Relaxed structures: amorphous SiO2/HfO2 with an oxide layer of 75% Na and 25% Be

Each slab has the added oxide between SiO2 below and HfO2 above. Learned potentials melted, quenched and relaxed it. DFT then relaxed only its middle, for up to 12 steps.

A slab (Be2Hf24Na6O101Si24), relaxed in r2SCAN:
157
Lattice="10.5 0 0 0 10.5 0 0 0 28" pbc="T T F"
O 10.209 9.089 5.298
O 7.659 10.104 5.288
O 9.969 1.146 5.386
O 5.818 1.536 5.403
O 5.078 9.391 5.363
O 4.571 6.675 5.479
O 2.568 8.235 5.498
O 1.618 2.688 5.649
O 4.926 4.071 5.85
Si 9.177 10.267 5.819
Si 6.171 0 5.864
O 2.42 5.132 5.89
O 7.561 3.459 6.038
Si 4.148 8.184 5.953
Si 1.2 8.951 6.012
O 1.77 10.483 6.024
Si 0.911 1.338 6.155
Si 6.017 2.934 6.242
Si 4.015 5.354 6.267
Si 1.333 4.062 6.483
O 10.188 4.301 6.49
Si 8.727 3.839 7.127
O 0.701 8.116 7.316
O 6.209 0.022 7.494
O 9.097 10.41 7.459
O 4.386 8.223 7.575
O 0.667 1.459 7.754
O 5.759 2.565 7.813
O 4.184 5.686 7.876
O 1.819 3.884 8.005
O 8.077 5.046 7.988
O 8.884 2.545 8.1
Si 9.695 1.157 8.345
Si 5.887 1.155 8.604
Si 4.749 7.035 8.636
O 6.361 6.863 8.846
Si 0.97 7.788 8.851
O 1.303 6.213 8.96
O 4.403 0.926 9.235
O 2.278 8.66 9.193
Na 4.436 3.612 9.306
Si 7.326 5.61 9.323
Si 1.611 4.713 9.433
O 9.777 0.719 9.841
O 6.874 1.527 9.859
O 10.295 8.138 9.88
O 6.566 4.273 9.955
O 4.087 7.137 10.099
O 0.494 4.139 10.375
O 2.917 4.688 10.438
O 1.98 0.626 10.516
O 8.177 6.336 10.486
Si 3.545 0.536 10.608
O 8.819 3.232 10.631
Si 3.05 8.309 10.572
Si 7.269 2.938 10.71
Be 0.426 0.69 10.95
O 4.003 9.507 11.021
Na 8.226 10.193 11.027
Si 10.174 3.328 11.525
Si 0.222 8.342 11.459
O 1.828 8.006 11.607
O 4.201 1.409 11.783
O 10.422 9.831 11.876
O 0.258 1.918 11.965
Si 8.296 6.846 12.026
Si 3.238 4.773 12.073
O 4.742 4.193 12.245
O 6.95 2.768 12.251
O 9.852 7.235 12.282
O 7.438 8.259 12.336
O 3.178 6.23 12.743
O 9.971 4.181 12.884
O 2.397 3.715 12.972
O 7.775 5.626 12.96
Na 1.269 0.141 13.386
Hf 3.797 2.309 13.445
Hf 6.232 4.168 13.695
Be 8.782 4.609 13.659
O 5.322 8.217 13.923
Si 6.889 8.564 13.891
Na 8.14 1.568 14.071
Na 0.661 2.821 14.277
O 5.426 2.583 14.448
Hf 3.999 6.861 14.409
O 6.987 10.089 14.55
O 10.144 0.714 14.716
O 2.738 1.311 14.724
O 8.002 3.843 14.779
O 5.152 5.425 14.815
O 7.878 7.662 14.774
O 2.708 7.247 15.839
Si 6.524 10.395 16.141
O 4.947 10.209 16.375
Hf 0.07 0.496 16.503
Hf 8.444 7.335 16.618
O 6.987 1.375 16.657
O 10.37 6.506 16.744
O 1.847 9.882 16.674
Hf 3.295 1.034 16.77
O 9.551 2.454 16.774
O 7.659 5.61 16.846
O 4.476 2.565 17.042
Hf 7.882 3.627 16.971
Hf 1.316 7.992 16.983
O 9.888 9.057 16.953
O 7.306 9.185 17.056
O 1.477 1.87 17.327
Hf 5.604 1.819 18.461
Hf 0.081 2.648 18.537
O 9.239 4.219 18.484
O 9.869 0.617 18.619
O 6.765 3.46 18.645
Na 4.63 9.09 18.588
O 3.914 0.662 18.701
Hf 10.354 5.837 18.702
Hf 8.628 9.593 18.697
O 1.449 7.351 18.843
O 8.761 7.496 18.79
O 1.254 4.23 18.989
O 7.036 0.327 19.097
O 0.32 2.24 20.648
O 5.571 2.243 20.652
O 0.325 5.743 20.65
O 5.574 5.741 20.651
O 0.323 9.245 20.651
O 5.574 9.244 20.652
O 2.849 2.242 20.85
O 8.099 2.241 20.847
O 2.852 5.74 20.849
O 8.102 5.742 20.845
O 2.852 9.242 20.848
O 8.1 9.242 20.855
Hf 1.738 0.491 21.133
Hf 6.988 0.492 21.137
Hf 1.738 3.992 21.135
Hf 6.987 3.991 21.134
Hf 1.74 7.492 21.134
Hf 6.989 7.491 21.136
Hf 4.323 2.241 22.239
Hf 9.575 2.24 22.235
Hf 4.326 5.74 22.238
Hf 9.574 5.74 22.236
Hf 4.325 9.242 22.237
Hf 9.578 9.241 22.239
O 0.373 0.492 22.608
O 5.622 0.493 22.61
O 0.37 3.991 22.605
O 5.621 3.99 22.608
O 0.372 7.493 22.607
O 5.622 7.49 22.608
O 3.18 0.492 22.661
O 8.432 0.493 22.663
O 3.179 3.992 22.663
O 8.43 3.992 22.658
O 3.181 7.492 22.66
O 8.431 7.489 22.662

A slab (Be2Hf24Na6O101Si24), relaxed in r2SCAN:
157
Lattice="10.5 0 0 0 10.5 0 0 0 28" pbc="T T F"
O 7.376 3.233 5.091
O 6.539 0.26 5.499
Si 7.037 1.801 5.876
O 9.09 5.178 5.991
O 6.461 5.6 6.045
Si 7.638 4.477 6.132
O 8.537 1.467 6.404
O 4.227 7.091 6.505
O 10.352 9.984 6.46
O 5.668 2.308 6.616
O 6.605 8.215 6.563
O 0.634 2.072 6.684
O 10.481 7.232 6.719
Si 6.073 9.755 6.715
Si 5.798 6.813 6.874
O 4.453 9.65 6.852
Si 9.944 0.983 6.99
O 2.06 8.692 6.986
O 3.15 3.108 7.081
O 0.946 4.693 7.093
Si 10.15 5.696 7.116
Si 0.469 8.68 7.236
Si 3.575 8.362 7.322
Si 1.544 3.213 7.422
O 7.687 3.846 7.63
Si 4.573 2.698 7.742
O 6.627 10.364 8.131
O 5.784 6.479 8.481
O 9.738 0.863 8.591
O 9.519 5.755 8.61
O 4.537 1.378 8.698
O 5.279 3.87 8.656
O 0.088 8.867 8.818
O 3.736 7.984 8.911
O 1.504 2.949 9.009
Si 6.876 3.673 9.014
Si 5.978 0.838 9.263
O 6.942 2.141 9.579
Si 10.34 10.259 9.594
Si 4.854 7.093 9.66
O 1.256 0.431 10.108
O 7.503 4.72 10.057
Si 8.799 5.731 10.069
Si 1.338 2.064 10.41
O 4.152 5.852 10.367
O 8.336 7.257 10.358
O 9.15 9.871 10.583
O 5.846 0.15 10.698
O 5.617 8.057 10.682
O 1.617 5.699 11.159
O 2.64 2.412 11.34
O 9.663 5.123 11.31
Si 8.663 8.525 11.328
O 0.029 2.245 11.387
Si 3.158 6.052 11.64
Si 5.865 9.308 11.685
Na 6.338 2.142 12.059
Si 0.509 5.197 12.209
O 7.399 9.03 12.194
Na 2.73 9.673 12.25
O 3.187 7.468 12.275
O 9.819 7.995 12.298
O 3.595 4.723 12.537
Si 2.74 3.354 12.694
Si 9.945 1.595 12.829
O 10.405 0.034 12.852
O 8.402 2.045 12.926
O 5.004 9.661 12.939
O 1.201 3.9 12.964
O 0.242 6.056 13.575
Si 9.681 7.284 13.737
O 3.391 2.556 13.908
O 8.208 6.712 14.031
Na 4.044 8.06 14.142
Be 7.806 2.656 14.306
O 0.163 1.827 14.394
O 6.346 3.455 14.471
O 8.839 3.977 14.744
O 2.381 9.806 14.725
Na 6.738 9.807 14.728
Hf 0.484 10.124 14.777
O 10.154 8.286 14.906
Hf 7.209 5.303 15.014
Na 1.71 5.037 15.056
O 5.439 6.25 15.152
O 8.165 1.625 15.475
Hf 4.598 2.651 15.554
O 2.85 6.869 15.583
O 5.601 1.016 15.713
Hf 9.726 2.791 15.974
Si 4.118 6.115 16.101
O 3.804 4.492 16.349
O 3.189 1.572 16.695
Hf 2.983 10.053 16.676
O 0.767 10.452 16.74
O 0.566 4.085 16.805
O 7.87 5.522 16.829
Na 9.888 6.741 16.812
O 7.75 9.953 16.84
O 4.737 9.251 17.038
Hf 6.958 1.27 17.194
O 5.62 3.042 17.498
O 8.508 2.761 17.74
O 4.583 6.433 17.655
O 2.453 8.59 18.075
Be 2.838 1.741 18.196
O 9.744 8.224 18.38
Hf 4.472 4.44 18.479
Hf 8.01 4.506 18.535
Hf 7.988 9.256 18.646
Hf 0.676 9.549 18.622
O 2.772 3.147 18.73
Hf 1.212 4.418 18.667
Hf 4.559 8.226 18.674
O 2.514 0.464 18.931
O 6.562 0.436 19.002
O 9.799 5.283 19.026
O 6.452 8.034 18.958
O 9.647 0.25 19.128
O 2.649 5.653 19.058
O 6.226 5.173 19.151
O 0.983 4.292 20.71
O 4.477 4.293 20.708
O 7.98 4.297 20.704
O 0.978 9.543 20.706
O 4.486 9.544 20.704
O 7.977 9.545 20.707
O 0.979 1.568 20.906
O 4.483 1.568 20.9
O 7.981 1.573 20.891
O 0.983 6.818 20.902
O 4.48 6.82 20.898
O 7.98 6.821 20.899
Hf 2.73 0.456 21.189
Hf 6.232 0.453 21.189
Hf 9.728 0.455 21.19
Hf 2.731 5.703 21.194
Hf 6.229 5.705 21.189
Hf 9.73 5.706 21.189
Hf 0.98 3.041 22.294
Hf 4.482 3.038 22.291
Hf 7.98 3.039 22.286
Hf 0.981 8.289 22.29
Hf 4.482 8.289 22.289
Hf 7.979 8.29 22.291
O 2.732 1.89 22.717
O 6.235 1.888 22.714
O 9.725 1.891 22.717
O 2.73 4.331 22.668
O 6.229 4.33 22.659
O 9.729 4.333 22.661
O 2.732 7.141 22.717
O 6.229 7.139 22.716
O 9.73 7.141 22.715
O 2.73 9.582 22.658
O 6.23 9.582 22.665
O 9.725 9.582 22.662

A slab (Be2Hf24Na6O101Si24), relaxed in r2SCAN:
157
Lattice="10.5 0 0 0 10.5 0 0 0 28" pbc="T T F"
O 6.931 1.698 5.197
O 6.355 4.455 5.427
O 7.755 9.486 5.421
O 8.863 3.273 5.546
O 6.727 7.056 5.696
Si 7.271 3.165 5.841
O 9.401 7.14 5.784
Si 6.895 0.259 5.999
O 0.881 2.665 6.034
O 5.298 10.439 6.001
O 4.234 6.1 6.111
Si 8.002 7.991 6.083
Si 5.842 5.8 6.242
O 1.516 6.285 6.25
O 3.029 1.208 6.619
O 3.01 3.944 6.641
Si 10.006 3.238 6.683
Si 2.876 5.554 6.835
Si 10.464 6.344 6.79
Si 2.219 2.569 6.953
O 10.113 4.796 7.129
Si 4.367 0.51 7.204
O 7.133 3.147 7.454
O 7.339 0.576 7.557
O 8.03 8.326 7.668
O 6.109 5.636 7.829
O 9.803 2.257 8.002
O 5.075 1.674 8.107
O 10.271 7.116 8.214
O 4.183 9.731 8.167
Si 6.678 1.872 8.324
O 2.779 5.827 8.435
O 1.797 2.549 8.533
Si 8.895 7.682 8.873
Na 4.006 3.555 9.109
O 5.396 7.62 9.139
Si 0.335 2.402 9.282
Si 6.286 6.287 9.292
O 7.916 6.44 9.367
Si 4.294 8.762 9.428
O 2.797 8.192 9.561
O 7.037 2.139 9.864
Si 2.531 6.628 9.863
O 0.292 1.087 10.237
O 0.117 3.711 10.176
O 9.13 8.552 10.221
O 1.03 6.363 10.333
O 5.833 5.204 10.401
Na 8.418 4.509 10.718
O 4.822 9.549 10.725
O 3.59 6.258 11.01
O 3.751 3.674 11.22
O 7.227 10.445 11.241
Si 7.332 1.552 11.407
O 6.906 7.91 11.44
Si 4.546 5.007 11.538
Be 0.809 3.832 11.579
O 8.868 2.012 11.728
Si 8.533 7.979 11.685
Si 6.128 9.329 11.667
Si 10.408 1.402 11.817
Si 0.401 6.419 11.833
O 9.256 6.507 11.752
O 0.927 2.528 12.361
O 6.344 2.12 12.501
O 0.691 5.017 12.514
O 0.964 7.778 12.476
Na 3.213 2.053 12.6
O 0.035 0.236 12.883
O 5.121 5.222 12.996
O 8.733 8.675 13.104
O 5.662 9.469 13.174
O 3.001 9.174 13.399
Si 1.829 8.122 13.809
Si 4.341 9.756 14.109
O 4.344 0.883 14.182
Na 0.003 3.695 14.236
O 2.452 6.693 14.242
Be 5.066 4.624 14.378
Hf 9.516 9.991 14.391
O 7.992 0.746 14.491
Hf 6.208 1.623 14.551
O 0.832 8.784 14.893
O 5.934 3.502 14.989
O 3.884 4.759 15.397
Si 2.55 5.692 15.517
O 4.7 9.078 15.481
O 1.308 4.679 15.714
O 9.768 10.133 16.401
O 5.887 1.564 16.646
O 2.693 6.813 16.752
O 9.824 7.357 16.847
O 2.605 1.923 16.871
O 9.876 2.398 16.885
Na 7.838 8.489 16.898
Hf 4.446 3.179 17.009
Na 7.699 3.326 16.977
O 5.983 7.301 17.007
Hf 0.681 8.81 17.118
O 2.58 9.515 17.173
Hf 4.318 8.388 17.307
Hf 1.091 3.314 17.373
O 2.968 4.271 17.906
O 5.655 4.338 17.887
O 8.1 5.189 17.861
O 7.834 10.245 18.189
Hf 9.485 0.923 18.299
Hf 2.645 0.651 18.468
O 0.602 4.93 18.498
Hf 6.388 6.082 18.478
Hf 9.552 6.29 18.477
O 4.676 9.961 18.488
Hf 6.242 0.824 18.551
O 0.653 10.231 18.569
Hf 2.409 5.991 18.653
O 4.363 2.043 18.873
O 0.968 7.495 18.915
O 1.024 2.14 19.008
O 7.855 2.139 18.988
O 4.246 7.074 18.96
O 7.912 7.413 19.07
O 2.634 0.946 20.641
O 6.136 0.947 20.641
O 9.632 0.94 20.638
O 2.628 6.195 20.639
O 6.134 6.197 20.636
O 9.637 6.19 20.637
O 2.634 3.471 20.83
O 6.133 3.473 20.827
O 9.633 3.466 20.833
O 2.634 8.721 20.831
O 6.133 8.723 20.828
O 9.635 8.718 20.83
Hf 0.884 2.353 21.122
Hf 4.383 2.356 21.122
Hf 7.882 2.353 21.123
Hf 0.883 7.601 21.123
Hf 4.382 7.607 21.12
Hf 7.883 7.605 21.118
Hf 2.633 4.939 22.221
Hf 6.134 4.94 22.218
Hf 9.634 4.938 22.221
Hf 2.634 10.188 22.223
Hf 6.135 10.189 22.221
Hf 9.634 10.187 22.221
O 0.881 0.978 22.593
O 4.384 0.981 22.593
O 7.884 0.98 22.597
O 0.885 3.788 22.648
O 4.384 3.79 22.647
O 7.881 3.79 22.648
O 0.881 6.229 22.598
O 4.382 6.231 22.589
O 7.883 6.232 22.589
O 0.884 9.037 22.649
O 4.385 9.039 22.649
O 7.883 9.039 22.645

A slab (Be2Hf24Na6O101Si24), relaxed in r2SCAN:
157
Lattice="10.5 0 0 0 10.5 0 0 0 28" pbc="T T F"
O 0.493 5.216 5.226
O 2.573 7.153 5.414
O 10.473 7.84 5.669
O 10.097 2.412 5.829
Si 1.056 6.641 5.851
O 5.292 7.533 5.934
O 3.752 9.564 5.966
O 7.954 8.522 6.079
Si 0.107 3.94 6.218
O 7.368 5.939 6.294
Si 3.743 7.962 6.266
O 5.491 1.182 6.432
Si 6.806 7.455 6.549
Si 9.496 8.738 6.621
O 10.063 10.273 6.556
O 2.925 1.389 6.705
Si 4.159 0.345 6.858
Si 9.605 1.288 6.938
O 1.523 3.655 6.922
O 8.011 1.134 6.966
O 6.892 3.44 7.086
O 9.396 4.462 7.156
Si 7.82 4.749 7.319
Si 6.64 1.864 7.363
O 1.114 6.364 7.444
Si 2.595 2.684 7.595
O 3.295 7.754 7.83
O 3.906 3.559 7.915
O 6.683 7.696 8.161
O 9.544 8.254 8.182
O 10.08 1.79 8.432
O 5.128 5.672 8.383
O 4.412 10.347 8.394
Si 2.109 6.927 8.575
O 7.615 5.301 8.838
O 6.284 1.548 8.929
O 2.072 2.208 9.032
Si 4.027 4.717 9.036
Si 6.416 6.373 9.046
O 2.697 5.607 9.302
Na 8.037 10.374 9.27
O 1.292 7.921 9.54
Si 5.254 0.456 9.674
Si 0.623 2.049 9.693
Si 10.181 8.082 9.67
O 0.113 3.398 10.383
O 9.737 9.432 10.406
O 6.165 9.883 10.372
O 4.616 4.323 10.506
O 6.003 6.573 10.625
O 9.56 6.893 10.55
O 0.899 0.824 10.754
O 4.337 1.231 10.791
O 8.972 1.301 11.098
Si 10.064 0.167 11.432
Si 5.08 5.512 11.535
Na 5.029 8.487 11.681
Na 7.079 0.754 12.025
Hf 9.456 3.222 11.976
O 3.748 6.333 12.009
O 1.088 6.594 12.147
Si 9.943 6.575 12.131
O 7.498 2.999 12.319
Si 4.227 1.436 12.419
O 9.428 5.107 12.476
O 2.243 4.305 12.828
O 5.936 5.071 12.815
Si 2.376 5.917 12.848
O 2.698 1.673 12.873
O 9.894 10.148 12.933
O 5.029 0.166 13.049
O 5.002 2.731 12.952
O 9.335 7.603 13.193
O 0.259 2.563 13.32
Si 6.354 3.55 13.304
Be 8.811 9.034 13.268
O 7.359 9.525 13.527
Si 1.852 2.893 13.558
O 4.962 8.349 14.027
Si 5.864 9.696 14.133
O 2.476 6.538 14.338
O 6.817 3.363 14.808
Na 9.877 0.993 14.857
O 2.111 3.035 15.128
Hf 3.409 8.02 15.304
O 2.435 9.699 15.275
Na 10.488 6.664 15.395
O 5.872 10.325 15.6
O 9.042 4.52 16.515
O 8.369 1.342 16.658
Hf 7.412 3.309 16.744
O 4.846 7.664 16.729
O 10.259 8.719 16.687
O 0.621 1.31 16.88
Hf 1.623 3.148 17.047
Hf 1.398 9.803 17.01
O 6.186 4.828 17.117
O 2.233 7.823 17.073
O 7.606 8.527 17.085
O 1.164 5.103 17.253
Hf 6.965 10.457 17.302
Hf 6.647 6.726 17.365
O 5.935 1.866 17.666
O 3.266 2.761 17.974
Be 1.693 6.513 18.03
O 3.146 10.074 18.138
Hf 9.611 1.426 18.418
Na 4.254 4.802 18.362
Hf 9.761 4.917 18.354
O 8.392 6.495 18.407
Hf 9.333 8.416 18.428
Hf 4.303 1.153 18.531
O 8.44 3.156 18.601
Hf 3.939 8.068 18.558
O 0.477 3.093 18.841
O 8.421 10.286 18.757
O 0.339 6.785 18.874
O 0.444 10.069 18.899
O 5.635 10.05 18.858
O 2.955 6.489 18.955
O 5.662 6.888 18.994
O 4.529 1.391 20.568
O 9.779 1.388 20.564
O 4.529 4.895 20.57
O 9.78 4.889 20.56
O 4.528 8.391 20.571
O 9.778 8.389 20.561
O 1.809 1.388 20.767
O 7.058 1.387 20.754
O 1.81 4.886 20.764
O 7.059 4.888 20.755
O 1.809 8.389 20.766
O 7.055 8.385 20.762
Hf 0.696 3.137 21.049
Hf 5.944 3.137 21.045
Hf 0.696 6.637 21.046
Hf 0.695 10.137 21.049
Hf 5.944 10.137 21.048
Hf 5.941 6.635 21.053
Hf 8.53 1.385 22.146
Hf 8.532 4.885 22.145
Hf 8.533 8.384 22.147
Hf 3.283 1.387 22.156
Hf 3.281 4.887 22.157
Hf 3.281 8.388 22.157
O 4.579 3.141 22.522
O 9.827 3.14 22.52
O 4.578 6.638 22.532
O 9.828 6.635 22.517
O 4.58 10.14 22.526
O 9.828 10.134 22.52
O 2.136 3.138 22.581
O 7.385 3.135 22.569
O 2.135 6.638 22.577
O 7.386 6.633 22.575
O 2.137 10.138 22.58
O 7.387 10.138 22.57

A slab (Be2Hf24Na6O101Si24), relaxed in r2SCAN:
157
Lattice="10.5 0 0 0 10.5 0 0 0 28" pbc="T T F"
O 1.396 0.926 5.292
O 4.021 1.155 5.333
O 2.792 8.955 5.339
O 6.609 2.054 5.487
O 0.823 3.657 5.597
O 9.337 1.757 5.739
Si 2.76 0.124 5.752
O 4.261 6.503 5.789
O 4.731 3.863 5.862
Si 0.438 2.083 5.982
Si 5.057 2.26 6.02
O 1.676 6.366 6.186
Si 2.963 7.455 6.169
O 9.622 5.495 6.398
Si 7.914 2.068 6.492
Si 0.707 5.04 6.536
Si 5.08 5.308 6.587
O 6.716 5.609 6.6
O 8.079 3.522 7.196
Si 8.201 5.135 7.169
O 2.84 0.066 7.371
O 0.707 1.94 7.564
O 5.08 1.998 7.633
O 3.342 8.028 7.646
O 7.493 1.018 7.683
O 5.368 9.921 7.946
O 1.086 4.467 8.048
O 4.499 5.243 8.116
Si 3.788 9.513 8.14
Si 6.01 0.874 8.362
O 8.447 5.785 8.626
Si 0.792 3.009 8.767
O 6.221 6.672 9.372
Si 5.293 5.344 9.539
O 2.113 2.65 9.58
O 10.08 2.517 9.696
O 3.556 9.609 9.726
O 6.006 3.915 9.795
Si 7.756 6.681 9.824
O 5.945 1.265 9.934
O 8.25 8.208 10.149
O 8.532 0.391 10.516
Si 5.646 2.639 10.771
O 2.667 7.332 10.758
Si 9.186 1.851 10.879
O 8.074 3.059 10.928
O 2.267 4.84 10.902
Na 0.433 6.308 10.859
Si 2.525 3.213 11.019
O 4.66 5.66 10.989
O 4.069 2.806 11.108
Si 3.153 8.863 11.082
O 8.02 5.83 11.174
Si 8.261 9.453 11.255
Si 3.198 6.001 11.532
O 1.789 9.566 11.592
Si 8.518 4.394 11.779
O 10.109 4.455 11.804
O 4.381 8.748 12.136
O 9.603 9.26 12.171
O 6.94 9.467 12.197
O 9.869 1.762 12.349
O 6.106 2.543 12.314
O 1.787 2.742 12.328
Be 0.318 3.238 12.648
Si 0.666 9.151 12.704
O 3.123 6.128 13.12
O 0.901 7.597 13.101
Si 5.518 9.515 13.118
O 7.823 4.233 13.248
O 4.898 0.388 13.549
Na 3.948 2.456 13.506
Si 6.93 2.896 13.662
Be 2.229 7.193 13.811
O 0.83 10.284 13.822
O 0.166 3.828 14.111
O 7.82 1.674 14.189
Hf 9.478 0.52 14.273
Na 10.019 6.023 14.301
O 5.78 8.594 14.495
Na 2.924 0.075 14.556
O 5.834 3.367 14.771
Na 4.662 6.462 14.761
O 9.13 9.225 14.984
O 2.73 7.862 15.065
O 2.306 2.582 15.325
Si 0.737 3.04 15.335
O 10.328 1.721 15.681
O 0.339 7.096 16.459
Hf 5.895 8.964 16.477
O 4.064 4.822 16.649
O 7.507 4.922 16.586
O 3.895 9.916 16.595
Hf 5.927 3.71 16.74
O 0.747 4.076 16.669
O 7.544 10.145 16.683
Hf 2.219 8.434 16.848
O 0.632 9.702 16.812
Na 9.008 3.262 16.933
Hf 9.278 8.568 16.875
O 7.355 7.624 17.07
Hf 2.736 3.308 17.168
O 4.669 7.52 17.305
O 4.455 2.279 17.416
O 7.018 2.352 17.564
Hf 0.453 5.811 18.104
O 2.125 1.721 18.222
Hf 3.927 0.506 18.264
Hf 0.489 0.554 18.308
Hf 7.713 0.722 18.32
Hf 7.735 5.948 18.258
Hf 3.993 6.001 18.313
O 2.193 6.996 18.255
O 9.465 1.721 18.38
O 9.415 7.096 18.448
O 5.765 10.089 18.639
O 2.352 4.565 18.74
O 9.303 4.642 18.725
O 5.816 4.919 18.671
O 9.29 9.713 18.703
O 2.354 9.727 18.767
O 0.554 0.51 20.39
O 4.064 0.51 20.392
O 7.554 0.51 20.393
O 0.559 5.761 20.39
O 4.062 5.759 20.391
O 7.556 5.76 20.391
O 0.559 3.23 20.579
O 4.061 3.229 20.581
O 7.563 3.23 20.583
O 0.555 8.481 20.593
O 4.058 8.48 20.59
O 7.553 8.479 20.592
Hf 2.31 4.344 20.868
Hf 5.811 4.347 20.868
Hf 9.31 4.344 20.869
Hf 2.306 9.592 20.874
Hf 5.806 9.597 20.879
Hf 9.303 9.593 20.876
Hf 0.557 1.757 21.973
Hf 4.059 1.758 21.975
Hf 7.559 1.759 21.977
Hf 0.555 7.004 21.979
Hf 4.057 7.005 21.979
Hf 7.553 7.004 21.98
O 2.307 0.458 22.346
O 9.304 0.459 22.349
O 2.306 5.705 22.346
O 5.808 5.707 22.35
O 9.307 5.707 22.348
O 5.807 0.462 22.356
O 2.308 2.9 22.393
O 5.809 2.904 22.394
O 9.311 2.902 22.399
O 2.306 8.148 22.402
O 9.303 8.148 22.404
O 5.804 8.151 22.408

A slab (Be2Hf24Na6O101Si24), relaxed in r2SCAN:
157
Lattice="10.5 0 0 0 10.5 0 0 0 28" pbc="T T F"
O 1.267 0.123 5.258
O 2.345 2.781 5.43
O 0.49 7.967 5.363
O 6.557 0.323 5.453
O 9.202 10.196 5.499
O 3.813 0.568 5.57
O 9.549 5.747 5.751
Si 0.176 9.542 5.83
Si 2.338 1.19 5.888
O 1.743 5.409 5.916
O 5.148 8.707 5.859
O 7.135 4.186 6.076
O 4.388 4.452 6.144
Si 0.481 6.482 6.149
Si 5.132 10.328 6.116
O 7.004 6.656 6.172
Si 2.765 4.144 6.285
Si 7.849 10.387 6.384
Si 8.097 5.47 6.452
Si 6.256 7.944 6.791
Si 5.749 4.013 6.967
O 7.51 8.94 7.054
O 0.181 9.492 7.445
O 1.971 1.234 7.471
O 5.652 2.505 7.521
O 7.8 0.941 7.645
O 5.297 0.058 7.741
O 0.517 6.892 7.723
O 2.685 3.723 7.856
O 8.501 5.274 8.027
O 5.387 7.601 8.121
Si 6.307 1.23 8.293
O 5.978 4.854 8.357
Si 0.326 8.301 8.513
Si 2.272 2.344 8.601
Si 5.77 6.331 9.085
O 10.408 4.113 9.253
O 9.379 8.312 9.311
Si 9.013 4.844 9.443
O 3.583 1.642 9.489
O 1.438 8.746 9.564
O 6.502 1.531 9.816
O 7.118 6.866 9.776
O 1.331 2.367 9.906
O 7.942 3.891 10.201
O 4.691 6.043 10.267
Si 8.548 7.391 10.321
O 9.414 6.045 10.453
Si 0.565 3.574 10.644
Na 4.947 3.476 10.765
Si 3.592 1.02 11.074
Si 1.429 9.144 11.164
Si 6.69 0.954 11.333
O 2.785 10.082 11.317
O 1.358 4.797 11.36
O 5.14 0.495 11.583
O 9.911 2.933 11.622
O 7.899 10.496 11.573
Si 8.327 3.366 11.705
O 1.549 7.619 11.789
O 8.24 7.947 11.802
O 0.199 9.932 11.799
Si 4.784 6.238 11.896
O 3.256 2.209 12.045
O 7.114 2.357 12.121
O 5.488 7.684 12.212
Si 1.731 6.092 12.309
O 5.718 5.029 12.457
O 3.343 5.999 12.521
O 8.269 4.59 12.719
Si 6.994 7.905 12.863
Hf 9.146 9.907 13.223
Na 4.03 9.702 13.528
Si 6.976 5.05 13.569
O 0.906 5.974 13.704
O 7.166 6.634 13.839
O 7.173 9.184 13.77
Na 2.04 1.87 13.867
O 10.253 8.554 14.089
Be 0.463 4.641 14.595
O 9.045 0.665 14.738
Na 5.292 2.406 14.787
O 1.773 3.844 14.805
O 6.703 4.192 14.853
O 2.966 8.048 14.877
Hf 1.079 7.533 15.131
O 3.686 0.805 15.17
O 9.597 4.566 15.225
Na 6.08 7.889 15.496
Be 3.33 8.601 16.271
O 6.823 2.129 16.479
Hf 8.126 4.338 16.511
O 7.199 6.219 16.549
Hf 8.356 0.813 16.622
Hf 2.38 4.016 16.638
O 1.66 5.945 16.551
O 10.399 7.933 16.73
O 1.575 2.146 16.79
O 7.503 9.385 16.835
O 2.092 9.46 16.782
Hf 3.053 0.733 16.968
O 4.649 8.662 17.029
O 4.175 3.298 17.192
O 9.229 2.658 17.295
Hf 8.413 7.483 17.477
O 9.281 5.545 17.748
O 9.889 0.296 17.861
O 4.615 0.669 18.197
Hf 5.831 2.426 18.218
Na 5.597 5.943 18.221
Hf 0.551 6.154 18.338
Hf 0.644 9.226 18.33
Hf 5.96 9.528 18.275
Hf 0.317 2.128 18.353
O 1.368 4.129 18.531
O 6.945 4.023 18.569
O 7.115 0.747 18.72
O 1.727 0.605 18.822
O 1.885 7.655 18.822
O 6.929 7.789 18.814
O 9.746 7.774 19
O 0.588 2.417 20.424
O 5.834 2.422 20.429
O 0.58 5.92 20.428
O 5.832 5.916 20.414
O 0.581 9.411 20.43
O 5.834 9.412 20.423
O 3.112 2.415 20.623
O 8.361 2.419 20.618
O 3.106 5.916 20.616
O 8.359 5.919 20.627
O 3.109 9.414 20.617
O 8.36 9.42 20.631
Hf 1.997 0.665 20.909
Hf 7.248 0.669 20.913
Hf 1.996 4.165 20.907
Hf 7.245 4.169 20.908
Hf 1.991 7.666 20.912
Hf 7.247 7.668 20.908
Hf 4.58 2.416 22.012
Hf 9.832 2.418 22.007
Hf 4.582 5.915 21.999
Hf 9.83 5.917 22.015
Hf 4.58 9.413 22.005
Hf 9.832 9.417 22.017
O 0.625 0.667 22.38
O 3.434 0.664 22.436
O 5.874 0.665 22.381
O 8.685 0.674 22.441
O 0.625 4.169 22.38
O 3.434 4.167 22.433
O 5.874 4.172 22.38
O 8.683 4.166 22.437
O 0.624 7.668 22.39
O 3.433 7.665 22.432
O 5.873 7.662 22.376
O 8.682 7.669 22.442
